Relaxed point defects in YAl3C3 (P63/mmc)

Each is one defect in a periodic cell, named by the atoms that it adds and removes. Nearby atoms may have rearranged, and its site needn't be the most stable one. Unless it was free, the lattice is the bulk crystal's, which may come from another functional.

Y in place of one C atom (Al54C53Y19, charge +5), loosely relaxed in r2SCAN:
126
Lattice="10.2621 0 0 5.1311 8.8873 0 0 0 17.2751" pbc="T T T"
Y 10.265 5.908 0.003
Y 5.134 2.943 0.063
C 6.793 7.887 1.476
C 13.734 7.884 1.482
C 8.578 4.977 1.606
C 11.923 4.978 1.639
C 10.269 7.813 1.615
C 3.393 1.952 1.703
C 6.888 1.959 1.702
C 5.128 4.925 1.708
Al 1.802 0.792 2.334
Al 5.141 0.848 2.342
Al 8.473 0.785 2.33
Y 10.228 3.372 2.258
Al 3.335 3.992 2.344
Al 6.918 3.992 2.337
Al 5.132 6.955 2.309
Al 8.373 6.994 2.26
Al 12.162 6.996 2.261
Al 10.279 5.848 3.261
Al 3.438 1.972 4.111
Al 6.842 1.974 4.116
Al 5.135 4.919 4.084
C 1.724 0.973 4.31
C 5.142 1.009 4.332
C 8.563 0.977 4.306
C 3.465 3.915 4.347
C 6.813 3.92 4.343
C 8.654 6.835 4.282
C 11.891 6.836 4.285
C 5.139 6.886 4.309
C 10.268 4.042 4.417
Al 6.843 7.857 4.572
Al 13.692 7.859 4.574
Al 8.439 4.857 4.733
Al 12.098 4.853 4.735
Al 10.269 8.001 4.691
Al 10.273 1.914 4.763
Al 1.839 0.989 6.333
Al 8.436 0.993 6.328
Al 5.137 1.099 6.343
Al 5.135 6.787 6.306
Al 3.557 3.86 6.354
Al 6.716 3.864 6.35
Al 10.268 3.977 6.421
Al 8.574 6.893 6.369
Al 11.964 6.891 6.373
C 10.266 1.963 6.875
C 8.518 4.913 6.926
C 12.013 4.911 6.928
C 6.862 7.864 6.868
C 10.265 7.904 6.895
C 13.672 7.869 6.86
C 3.45 1.961 7.135
C 6.822 1.965 7.124
C 5.137 4.896 7.142
Y 8.543 2.938 8.65
Y 6.837 5.9 8.647
Y 5.135 8.863 8.581
Y 1.733 2.944 8.663
Y 5.136 2.939 8.731
Y 3.435 5.897 8.659
Y 10.264 5.907 8.7
Y 8.574 8.875 8.668
Y 11.965 8.877 8.663
C 1.691 0.947 10.123
C 8.559 0.946 10.135
C 5.124 6.898 10.193
C 8.553 6.88 10.243
C 11.966 6.884 10.166
C 5.129 0.94 10.314
C 3.404 3.928 10.304
C 6.85 3.925 10.262
C 10.257 3.924 10.262
Al 3.359 1.919 10.946
Al 6.896 1.937 10.945
Al 10.261 1.886 10.933
Al 5.144 4.938 10.943
Al 8.534 4.91 10.939
Al 11.967 4.951 10.947
Al 10.286 7.835 10.95
Al 6.817 7.906 10.932
Al 13.675 7.89 10.938
Al 5.126 0.95 12.72
Al 3.412 3.92 12.764
Al 10.258 3.911 12.778
Al 8.547 6.885 12.844
C 3.417 1.941 12.921
C 6.831 1.939 12.919
C 10.255 1.938 12.92
Al 6.839 3.918 12.865
C 5.123 4.909 12.928
C 8.551 4.905 12.929
C 11.959 4.904 12.932
Al 5.125 6.888 12.922
C 6.833 7.87 12.919
C 10.254 7.867 12.929
C 13.673 7.869 12.923
Al 11.964 6.884 13.047
Al 1.709 0.959 13.113
Al 8.543 0.958 13.079
Al 6.746 1.939 14.889
Al 3.51 1.95 14.889
Al 10.251 1.988 14.903
Al 5.119 4.882 14.908
Al 8.564 4.944 14.901
Al 11.962 4.902 14.907
Al 6.861 7.821 14.904
Al 13.686 7.843 14.908
Al 10.23 7.881 14.911
C 1.721 0.963 15.549
C 8.528 0.964 15.558
C 5.127 6.873 15.647
C 11.97 6.877 15.585
C 5.124 0.96 15.714
C 3.43 3.908 15.702
C 6.817 3.908 15.654
C 10.255 3.895 15.724
C 8.543 6.88 15.666
Y 8.429 2.951 17.042
Y 1.828 2.938 17.051
Y 5.142 8.839 17.138
Y 3.444 5.905 17.217
Y 6.831 5.904 17.228
Y 8.565 8.856 17.186
Y 11.969 8.854 17.176

Y in place of one C atom (Al54C53Y19, charge +2, atomic moments summing to 0.6 μB), loosely relaxed in r2SCAN:
126
Lattice="10.2621 0 0 5.1311 8.8873 0 0 0 17.2751" pbc="T T T"
C 11.989 4.971 1.524
C 13.69 7.802 1.47
C 6.935 1.983 1.587
C 8.576 4.929 1.604
C 6.812 7.865 1.633
C 3.453 1.974 1.685
C 5.111 4.926 1.666
C 10.286 7.854 1.761
Al 1.771 0.937 2.297
Al 5.203 1.031 2.297
Al 3.364 3.981 2.319
Al 6.79 3.991 2.309
Al 5.098 6.924 2.304
Al 8.468 6.901 2.292
Al 12.124 6.874 2.283
Al 7.982 0.457 2.474
Y 9.287 2.725 2.488
Al 10.382 5.074 2.652
Al 10.286 7.894 4.018
Al 3.468 1.962 4.128
Al 5.142 4.922 4.175
Al 6.852 7.87 4.236
C 1.776 0.956 4.318
C 5.171 0.97 4.302
C 8.612 1.001 4.279
C 3.459 3.923 4.325
C 6.872 3.939 4.313
C 10.287 3.963 4.321
C 5.156 6.89 4.315
C 8.589 6.902 4.301
C 11.988 6.886 4.301
Al 6.828 1.983 4.598
Al 12.075 4.913 4.699
Al 8.51 4.964 4.673
Al 13.731 7.841 4.661
Al 10.401 1.905 4.798
Al 1.889 0.902 6.337
Al 5.094 0.917 6.311
Al 3.541 3.86 6.322
Al 6.788 3.964 6.342
Al 5.234 6.842 6.315
Al 8.606 7.002 6.323
Al 11.889 6.962 6.327
Al 8.538 0.975 6.351
Al 10.273 3.986 6.373
C 6.842 1.957 6.882
C 10.301 1.96 6.852
C 12.006 4.932 6.876
C 8.553 4.951 6.884
C 13.695 7.885 6.855
C 3.473 1.935 7.092
C 5.159 4.914 7.079
C 6.889 7.877 7.051
C 10.266 7.902 7.119
Y 1.744 2.953 8.642
Y 8.566 2.958 8.649
Y 3.444 5.913 8.618
Y 5.163 8.876 8.628
Y 5.148 2.95 8.672
Y 6.866 5.924 8.661
Y 10.276 5.929 8.675
Y 8.583 8.881 8.712
Y 11.982 8.882 8.662
C 8.566 0.978 10.143
C 10.268 3.927 10.143
C 11.99 6.893 10.144
C 1.696 0.985 10.176
C 3.419 3.942 10.171
C 6.865 3.926 10.163
C 5.129 6.906 10.159
C 5.149 0.975 10.328
C 8.562 6.885 10.324
Al 3.375 1.998 10.949
Al 6.904 1.99 10.944
Al 10.263 1.965 10.949
Al 5.141 4.931 10.943
Al 8.563 4.862 10.946
Al 11.98 4.931 10.949
Al 10.335 7.85 10.947
Al 6.792 7.918 10.945
Al 13.688 7.886 10.945
Al 5.13 0.974 12.699
Al 8.553 6.905 12.701
C 3.422 1.962 12.927
C 6.838 1.96 12.915
C 10.263 1.963 12.931
C 5.128 4.926 12.922
C 8.551 4.93 12.916
C 11.974 4.923 12.927
C 6.844 7.889 12.925
C 10.26 7.887 12.92
C 13.685 7.886 12.924
Al 1.714 0.977 13.049
Al 3.423 3.938 13.023
Al 5.138 6.905 13.044
Al 8.555 0.979 13.092
Al 6.846 3.94 13.087
Al 10.263 3.941 13.105
Al 11.972 6.903 13.126
Al 3.457 1.941 14.927
Al 6.734 1.912 14.879
Al 10.286 1.954 14.932
Al 5.122 4.929 14.922
Al 11.989 4.916 14.927
Al 8.548 5.04 14.885
Al 6.884 7.876 14.925
Al 10.189 7.922 14.902
Al 13.701 7.883 14.919
C 8.532 0.978 15.523
C 6.835 3.944 15.499
C 10.251 3.962 15.512
C 11.97 6.908 15.517
C 1.728 0.975 15.584
C 3.437 3.929 15.594
C 5.151 6.908 15.575
C 5.112 0.969 15.7
C 8.547 6.925 15.699
Y 8.431 3 16.943
Y 11.967 8.861 17.146
Y 11.971 2.978 17.226
Y 3.432 5.906 17.195
Y 10.271 5.91 17.176
Y 15.375 8.875 17.23
Y 3.415 0.009 17.258
Y 5.095 2.957 17.261
Y 6.831 5.947 17.25

Y in place of one C atom (Al54C53Y19, charge +4, atomic moments summing to 0.5 μB), loosely relaxed in r2SCAN:
126
Lattice="10.2621 0 0 5.1311 8.8873 0 0 0 17.2751" pbc="T T T"
Y 10.264 5.9 0.002
Y 5.126 2.939 0.066
C 6.792 7.874 1.478
C 13.741 7.874 1.487
C 8.573 4.963 1.587
C 11.917 4.966 1.636
C 10.274 7.794 1.621
C 3.394 1.94 1.706
C 6.892 1.948 1.696
C 5.129 4.915 1.718
Al 1.795 0.788 2.33
Al 5.144 0.842 2.333
Al 8.477 0.78 2.324
Y 10.211 3.356 2.257
Al 3.329 3.988 2.336
Al 6.919 3.983 2.326
Al 5.133 6.95 2.307
Al 8.374 6.984 2.251
Al 12.167 6.989 2.254
Al 10.287 5.838 3.241
Al 3.439 1.965 4.098
Al 6.845 1.969 4.115
Al 5.136 4.911 4.068
C 1.726 0.966 4.307
C 5.144 1.002 4.323
C 8.567 0.972 4.301
C 3.466 3.908 4.341
C 6.816 3.915 4.335
C 8.654 6.828 4.273
C 11.895 6.83 4.279
C 5.141 6.879 4.308
C 10.269 4.038 4.415
Al 6.845 7.851 4.567
Al 13.694 7.853 4.57
Al 12.099 4.847 4.732
Al 8.443 4.854 4.729
Al 10.271 7.992 4.68
Al 10.277 1.908 4.761
Al 1.843 0.985 6.331
Al 8.438 0.989 6.326
Al 5.137 1.093 6.337
Al 3.559 3.856 6.348
Al 6.717 3.862 6.344
Al 5.136 6.783 6.306
Al 10.269 3.975 6.421
Al 8.575 6.89 6.364
Al 11.965 6.888 6.372
C 10.268 1.957 6.866
C 8.517 4.911 6.913
C 12.015 4.908 6.92
C 6.864 7.862 6.863
C 10.265 7.902 6.886
C 13.673 7.867 6.856
C 3.452 1.955 7.128
C 6.821 1.96 7.11
C 5.136 4.893 7.136
Y 8.542 2.943 8.648
Y 5.136 8.867 8.591
Y 1.735 2.948 8.663
Y 5.138 2.944 8.731
Y 3.437 5.895 8.669
Y 6.841 5.898 8.651
Y 10.262 5.908 8.699
Y 8.574 8.875 8.674
Y 11.969 8.88 8.672
C 1.69 0.952 10.134
C 8.559 0.953 10.146
C 6.854 3.929 10.221
C 10.255 3.926 10.188
C 5.125 6.9 10.169
C 8.552 6.879 10.245
C 11.965 6.883 10.159
C 5.13 0.945 10.314
C 3.404 3.931 10.311
Al 3.362 1.923 10.946
Al 10.26 1.928 10.939
Al 6.894 1.963 10.95
Al 8.546 4.89 10.95
Al 6.809 7.901 10.937
Al 13.68 7.883 10.945
Al 5.164 4.944 10.952
Al 11.937 4.944 10.955
Al 10.288 7.834 10.953
Al 5.126 0.956 12.729
Al 3.411 3.929 12.757
C 3.415 1.948 12.921
C 6.831 1.946 12.921
C 10.254 1.945 12.925
C 5.121 4.915 12.932
C 8.547 4.913 12.933
C 11.961 4.912 12.935
Al 8.544 6.892 12.854
C 6.83 7.876 12.922
C 10.252 7.873 12.929
C 13.673 7.874 12.926
Al 6.837 3.926 12.99
Al 10.257 3.922 12.982
Al 5.122 6.892 13.003
Al 1.708 0.965 13.094
Al 8.543 0.963 13.064
Al 11.962 6.892 13.09
Al 6.75 1.924 14.895
Al 3.503 1.958 14.893
Al 10.253 1.963 14.917
Al 5.101 4.885 14.92
Al 11.985 4.91 14.916
Al 8.56 4.972 14.91
Al 6.868 7.837 14.912
Al 10.223 7.89 14.914
Al 13.679 7.861 14.917
C 1.723 0.971 15.556
C 8.526 0.969 15.56
C 6.824 3.921 15.592
C 10.257 3.918 15.623
C 5.123 6.889 15.61
C 11.966 6.892 15.551
C 5.121 0.97 15.703
C 3.424 3.92 15.695
C 8.542 6.898 15.654
Y 8.428 2.957 17.046
Y 1.822 2.938 17.072
Y 5.143 8.839 17.144
Y 3.441 5.897 17.218
Y 6.825 5.897 17.23
Y 8.566 8.853 17.19
Y 11.964 8.851 17.181

Al in place of one C atom (Al55C53Y18, charge -1), loosely relaxed in r2SCAN:
126
Lattice="10.2621 0 0 5.1311 8.8873 0 0 0 17.2751" pbc="T T T"
Y 5.126 2.969 0.028
Y 3.424 5.913 0.022
Y 6.836 5.92 0.015
C 3.478 1.968 1.525
C 6.781 1.987 1.536
C 8.524 4.991 1.531
C 11.995 4.989 1.528
C 6.874 7.844 1.536
C 13.669 7.843 1.541
Al 10.265 1.977 1.722
C 5.13 4.935 1.733
C 10.27 7.902 1.733
Al 5.132 1.071 2.312
Al 3.352 3.911 2.33
Al 6.916 3.915 2.326
Al 8.488 6.874 2.309
Al 12.048 6.872 2.312
Al 5.137 6.992 2.324
Al 2.023 0.802 2.373
Al 8.23 0.806 2.372
Al 10.256 4.312 2.38
Al 5.135 4.939 4.037
Al 10.268 7.903 4.026
C 1.748 0.974 4.345
C 5.141 0.988 4.318
C 8.541 0.983 4.336
C 3.43 3.956 4.323
C 6.844 3.959 4.323
C 5.139 6.91 4.323
C 8.564 6.921 4.315
C 11.978 6.922 4.318
C 10.269 3.996 4.351
Al 3.445 1.984 4.534
Al 6.831 1.989 4.535
Al 10.276 1.987 4.505
Al 8.539 4.954 4.538
Al 11.993 4.955 4.536
Al 6.848 7.881 4.525
Al 13.69 7.885 4.529
Al 5.139 0.912 6.317
Al 1.729 0.983 6.338
Al 8.552 0.987 6.336
Al 3.489 3.99 6.322
Al 6.779 3.992 6.32
Al 10.268 3.97 6.34
Al 5.137 6.839 6.318
Al 8.625 6.959 6.316
Al 11.913 6.959 6.317
C 3.441 1.974 6.934
C 6.834 1.974 6.927
C 10.269 1.978 6.905
C 8.547 4.956 6.932
C 11.984 4.955 6.936
C 6.855 7.888 6.936
C 13.679 7.894 6.928
C 5.135 4.94 7.116
C 10.267 7.903 7.123
Y 1.724 2.972 8.637
Y 8.553 2.972 8.634
Y 5.138 8.886 8.634
Y 3.429 0.007 8.668
Y 6.848 0.006 8.666
Y 5.137 2.967 8.658
Y 3.426 5.931 8.657
Y 6.851 5.932 8.652
Y 10.271 5.932 8.668
C 1.696 0.99 10.158
C 8.557 0.989 10.158
C 3.412 3.942 10.176
C 6.844 3.94 10.174
C 10.258 3.934 10.156
C 5.125 6.916 10.176
C 5.128 0.989 10.26
C 8.542 6.905 10.262
C 11.973 6.906 10.256
Al 10.261 7.897 10.946
Al 3.382 1.99 10.96
Al 6.876 1.989 10.958
Al 10.26 1.973 10.968
Al 5.131 4.936 10.968
Al 8.554 4.894 10.958
Al 11.967 4.895 10.96
Al 6.806 7.922 10.958
Al 13.711 7.921 10.958
Al 5.128 0.988 12.892
C 3.415 1.973 12.939
C 6.838 1.971 12.936
C 5.127 4.933 12.943
C 8.547 4.929 12.935
C 11.969 4.93 12.939
Al 8.543 6.905 12.882
Al 11.973 6.907 12.9
C 6.835 7.896 12.935
C 10.256 7.894 12.929
C 13.679 7.896 12.936
C 10.259 1.971 12.96
Al 3.422 3.95 13.12
Al 6.838 3.949 13.121
Al 5.13 6.909 13.118
Al 1.706 0.986 13.164
Al 8.554 0.987 13.163
Al 10.259 3.946 13.171
Al 3.466 1.955 14.943
Al 6.793 1.953 14.938
Al 8.541 4.982 14.939
Al 11.978 4.982 14.944
Al 6.877 7.865 14.938
Al 10.251 7.891 14.92
Al 13.641 7.866 14.937
Al 10.268 1.978 15.005
Al 5.129 4.936 14.96
C 1.749 0.965 15.514
C 8.523 0.97 15.515
C 3.428 3.956 15.535
C 6.835 3.952 15.525
C 10.261 3.994 15.505
C 5.128 6.909 15.525
C 5.132 0.969 15.645
C 8.556 6.914 15.644
C 11.958 6.921 15.642
Y 1.766 2.987 17.236
Y 8.49 2.983 17.212
Y 10.26 5.92 17.242
Y 5.122 8.821 17.205
Y 8.552 8.881 17.238
Y 11.953 8.874 17.232
